Relaxed structures: Fm-3m Al(100) on P42/nmc Zn3P2(001)

8 cells of Al(100) on 1 of Zn3P2(001), with [010] along [100]; the film is strained by +0.5% and +0.5% in the plane and −0.5% along its normal. The learned potential PET-MAD placed the film on the substrate, for up to three pairs of terminations. DFT then relaxed up to 6 Å on each side of the interface, with the rest of the substrate held and the rest of the film rigid, and the same atoms of each slab alone.

The interface (Al48P32Zn48), relaxed in r2SCAN+rVV10:
128
Lattice="7.9961 0 0 0 7.9961 0 0 0 48" pbc="T T F"
P 7.993 0.004 7.056
P 7.992 4 7.191
Zn 7.965 1.978 8.185
Zn 7.981 6.024 8.186
Zn 1.621 0.005 8.83
Zn 6.363 0.002 8.836
Zn 1.565 3.997 9.034
Zn 6.416 4 9.038
P 2.014 1.952 10.084
P 5.978 1.953 10.089
P 2.012 6.046 10.078
P 5.979 6.045 10.088
Zn 3.992 2.251 11.314
Zn 3.991 5.737 11.305
Zn 0.001 2.228 11.385
Zn 0.004 5.765 11.383
Zn 1.975 7.991 11.751
Zn 6.022 7.989 11.753
P 0 0 12.944
P 3.998 0 12.853
P 3.998 3.998 12.867
P 0 3.998 12.958
Zn 2.025 3.998 14.076
Zn 5.971 3.998 14.076
Zn 3.998 1.739 14.425
Zn 3.998 6.257 14.425
Zn 0 1.738 14.526
Zn 0 6.259 14.526
P 2.03 2.03 15.732
P 5.967 2.03 15.732
P 2.03 5.967 15.732
P 5.967 5.967 15.732
Zn 1.738 0 16.939
Zn 6.259 0 16.939
Zn 1.739 3.998 17.039
Zn 6.257 3.998 17.039
Zn 3.998 2.025 17.388
Zn 3.998 5.971 17.388
P 0 0 18.52
P 3.998 0 18.506
P 0 3.998 18.611
P 3.998 3.998 18.597
Zn 0 1.973 19.729
Zn 0 6.023 19.729
Zn 2.259 0 20.078
Zn 5.737 0 20.078
Zn 2.261 3.998 20.179
Zn 5.736 3.998 20.179
P 1.969 1.969 21.385
P 6.028 1.969 21.385
P 1.969 6.028 21.385
P 6.028 6.028 21.385
Zn 3.998 2.261 22.592
Zn 3.998 5.736 22.592
Zn 0 2.259 22.693
Zn 0 5.737 22.693
Zn 1.973 0 23.041
Zn 6.023 0 23.041
P 3.998 0 24.159
P 3.996 4.018 24.227
P 7.993 3.974 24.243
P -0.001 7.948 24.2
Zn 1.984 3.969 25.448
Zn 6.006 3.966 25.452
Zn 3.992 1.867 25.607
Zn 7.989 6.096 25.66
Zn 3.993 6.277 25.736
Zn 7.989 1.477 25.908
P 1.923 2.067 27.076
P 6.06 2.064 27.08
P 1.923 5.993 27.064
P 6.061 5.992 27.068
Zn 3.99 1.534 28.176
Zn 3.991 5.531 28.232
Zn 1.336 7.974 28.443
Zn 6.649 7.969 28.447
Zn 1.353 4.023 28.476
Zn 6.627 4.019 28.479
P 3.984 3.564 29.54
P 3.981 7.587 29.516
Al 7.983 0.991 30.627
Al 7.983 4.996 30.637
Al 1.943 3.049 31.005
Al 6.024 3.051 31.006
Al 1.952 7.052 30.999
Al 6.014 7.054 30.999
Al 3.983 1.107 31.348
Al 3.983 5.096 31.364
Al 7.981 7.008 32.947
Al 1.906 1.031 32.992
Al 6.06 1.03 32.992
Al 7.981 3.001 32.954
Al 1.899 5.028 32.991
Al 6.066 5.028 32.992
Al 3.982 3.098 33.166
Al 3.982 7.102 33.158
Al 7.98 1.024 35.025
Al 3.982 1.061 35.045
Al 1.955 3.051 35.042
Al 6.009 3.051 35.042
Al 7.98 5.029 35.023
Al 3.982 5.059 35.044
Al 1.954 7.051 35.038
Al 6.009 7.051 35.038
Al 1.983 1.041 37.103
Al 5.981 1.041 37.103
Al 3.982 3.04 37.103
Al 7.98 3.04 37.103
Al 1.983 5.039 37.103
Al 5.981 5.039 37.103
Al 3.982 7.038 37.103
Al 7.98 7.038 37.103
Al 3.982 1.04 39.108
Al 7.98 1.04 39.108
Al 1.983 3.039 39.108
Al 5.981 3.039 39.108
Al 3.982 5.038 39.108
Al 7.98 5.038 39.108
Al 1.983 7.037 39.108
Al 5.981 7.037 39.108
Al 1.984 1.038 41.129
Al 5.982 1.038 41.129
Al 3.983 3.037 41.129
Al 7.981 3.037 41.129
Al 1.984 5.036 41.129
Al 5.982 5.036 41.129
Al 3.983 7.035 41.129
Al 7.981 7.035 41.129

The strained slab of Fm-3m Al(100) alone (Al48), relaxed in r2SCAN+rVV10:
48
Lattice="7.9961 0 0 0 7.9961 0 0 0 24" pbc="T T F"
Al 3.983 1.048 6.92
Al 7.981 1.048 6.92
Al 1.984 3.047 6.92
Al 5.982 3.047 6.92
Al 3.983 5.046 6.92
Al 7.981 5.046 6.92
Al 1.984 7.045 6.92
Al 5.982 7.045 6.92
Al 1.984 1.048 8.923
Al 5.982 1.048 8.923
Al 3.983 3.047 8.923
Al 7.981 3.047 8.923
Al 1.984 5.046 8.923
Al 5.982 5.046 8.923
Al 3.983 7.045 8.923
Al 7.981 7.045 8.923
Al 3.983 1.048 10.922
Al 7.981 1.048 10.922
Al 1.984 3.047 10.922
Al 5.982 3.047 10.922
Al 3.983 5.046 10.922
Al 7.981 5.046 10.922
Al 1.984 7.045 10.922
Al 5.982 7.045 10.922
Al 1.984 1.048 13.006
Al 5.982 1.048 13.006
Al 3.983 3.047 13.006
Al 7.981 3.047 13.006
Al 1.984 5.046 13.006
Al 5.982 5.046 13.006
Al 3.983 7.045 13.006
Al 7.981 7.045 13.006
Al 3.983 1.047 15.011
Al 7.981 1.047 15.011
Al 1.984 3.046 15.011
Al 5.982 3.046 15.011
Al 3.983 5.045 15.011
Al 7.981 5.045 15.011
Al 1.984 7.044 15.011
Al 5.982 7.044 15.011
Al 1.985 1.046 17.032
Al 5.983 1.046 17.032
Al 3.984 3.045 17.032
Al 7.982 3.045 17.032
Al 1.985 5.044 17.032
Al 5.983 5.044 17.032
Al 3.984 7.043 17.032
Al 7.982 7.043 17.032

The interface (Al48P32Zn48), relaxed in r2SCAN+rVV10:
128
Lattice="7.9961 0 0 0 7.9961 0 0 0 50.4" pbc="T T F"
Zn 3.955 2.055 7.164
Zn 3.955 5.951 7.171
P 4.019 0.007 7.809
P 3.979 4.002 8.08
Zn 2.386 0.01 9.504
Zn 5.632 7.995 9.514
Zn 2.355 3.998 9.81
Zn 5.621 3.991 9.796
P 1.954 1.931 10.69
P 6.042 1.932 10.689
P 1.967 6.073 10.681
P 6.049 6.056 10.678
Zn 3.997 2.2 11.924
Zn 0.009 5.717 11.943
Zn 4.007 5.79 11.918
Zn -0.001 2.267 11.958
Zn 1.973 7.982 12.395
Zn 6.023 7.983 12.394
P 3.998 0 13.462
P 3.998 3.998 13.477
P 0 0 13.553
P 0 3.998 13.568
Zn 2.025 3.998 14.685
Zn 5.971 3.998 14.685
Zn 3.998 1.739 15.034
Zn 3.998 6.257 15.034
Zn 0 1.738 15.135
Zn 0 6.259 15.135
P 2.03 2.03 16.341
P 5.967 2.03 16.341
P 2.03 5.967 16.341
P 5.967 5.967 16.341
Zn 1.738 0 17.548
Zn 6.259 0 17.548
Zn 1.739 3.998 17.649
Zn 6.257 3.998 17.649
Zn 3.998 2.025 17.998
Zn 3.998 5.971 17.998
P 0 0 19.13
P 3.998 0 19.115
P 0 3.998 19.221
P 3.998 3.998 19.206
Zn 0 1.973 20.339
Zn 0 6.023 20.339
Zn 2.259 0 20.687
Zn 5.737 0 20.687
Zn 2.261 3.998 20.788
Zn 5.736 3.998 20.788
P 1.969 1.969 21.995
P 6.028 1.969 21.995
P 1.969 6.028 21.995
P 6.028 6.028 21.995
Zn 3.998 2.261 23.201
Zn 3.998 5.736 23.201
Zn 0 2.259 23.302
Zn 0 5.737 23.302
Zn 1.973 0 23.651
Zn 6.023 0 23.651
P 3.998 0 24.768
P 3.995 3.998 24.751
P 7.994 3.998 24.836
P 0 -0.001 24.86
Zn 2.022 3.997 25.939
Zn 5.969 3.997 25.936
Zn 3.996 1.722 26.375
Zn 7.995 1.786 26.448
Zn 7.995 6.208 26.448
Zn 3.996 6.272 26.374
P 2.058 2.044 27.632
P 5.935 2.044 27.63
P 2.059 5.948 27.631
P 5.935 5.949 27.629
Zn 1.61 7.994 28.599
Zn 6.378 7.994 28.599
Zn 1.676 3.996 28.803
Zn 6.317 3.997 28.799
P 7.992 7.991 30.271
P 7.993 3.993 30.398
Zn 7.991 1.95 31.465
Zn 7.991 6.035 31.464
Al 7.99 3.992 33.123
Al 7.99 7.989 33.21
Al 2.018 1.986 33.285
Al 5.965 1.986 33.285
Al 3.99 3.991 33.289
Al 2.019 5.996 33.286
Al 5.965 5.996 33.285
Al 3.992 7.989 33.269
Al 1.978 3.991 35.233
Al 6.005 3.991 35.233
Al 1.986 7.989 35.249
Al 5.997 7.989 35.249
Al 3.991 1.99 35.276
Al 7.989 1.998 35.282
Al 3.991 5.991 35.276
Al 7.989 5.983 35.282
Al 3.991 3.99 37.249
Al 2.001 1.994 37.269
Al 5.982 1.994 37.269
Al 7.99 3.99 37.251
Al 2.001 5.987 37.269
Al 5.982 5.987 37.269
Al 3.991 7.988 37.259
Al 7.99 7.988 37.257
Al 3.991 1.992 39.342
Al 7.989 1.992 39.342
Al 1.992 3.991 39.342
Al 5.99 3.991 39.342
Al 3.991 5.99 39.342
Al 7.989 5.99 39.342
Al 1.992 7.989 39.342
Al 5.99 7.989 39.342
Al 1.992 1.99 41.347
Al 5.99 1.99 41.347
Al 3.991 3.99 41.347
Al 7.99 3.99 41.347
Al 1.992 5.989 41.347
Al 5.99 5.989 41.347
Al 3.991 7.988 41.347
Al 7.99 7.988 41.347
Al 3.993 1.989 43.369
Al 7.99 1.989 43.369
Al 1.994 3.988 43.369
Al 5.992 3.988 43.369
Al 3.993 5.987 43.369
Al 7.99 5.987 43.369
Al 1.994 7.986 43.369
Al 5.992 7.986 43.369
